Relaxed crystal structures

K2AgRhBr6 (P-3m1), relaxed in r2SCAN+rVV10:
{"group": "P-3m1", "cell": {"a": 7.201, "c": 6.762}, "sites": [["K", "2d", "1/3", "2/3", 0.314], ["Ag", "1a", 0, 0, 0], ["Rh", "1b", 0, 0, 0.5], ["Br", "6i", 0.1645, 0.8355, 0.713]]}

K2AgIrBr6 (P-3m1), relaxed in r2SCAN+rVV10:
{"group": "P-3m1", "cell": {"a": 7.205, "c": 6.849}, "sites": [["K", "2d", "1/3", "2/3", 0.3211], ["Ag", "1a", 0, 0, 0], ["Ir", "1b", 0, 0, 0.5], ["Br", "6i", 0.1636, 0.8364, 0.7122]]}

K2AgRhCl6 (P-3m1), relaxed in r2SCAN+rVV10:
{"group": "P-3m1", "cell": {"a": 6.8, "c": 6.552}, "sites": [["K", "2d", "1/3", "2/3", 0.3185], ["Ag", "1a", 0, 0, 0], ["Rh", "1b", 0, 0, 0.5], ["Cl", "6i", 0.1634, 0.8366, 0.7081]]}

K2AgRhI6 (P-3m1), relaxed in r2SCAN+rVV10:
{"group": "P-3m1", "cell": {"a": 7.812, "c": 7.14}, "sites": [["K", "2d", "1/3", "2/3", 0.3172], ["Ag", "1a", 0, 0, 0], ["Rh", "1b", 0, 0, 0.5], ["I", "6i", 0.1633, 0.8367, 0.7181]]}
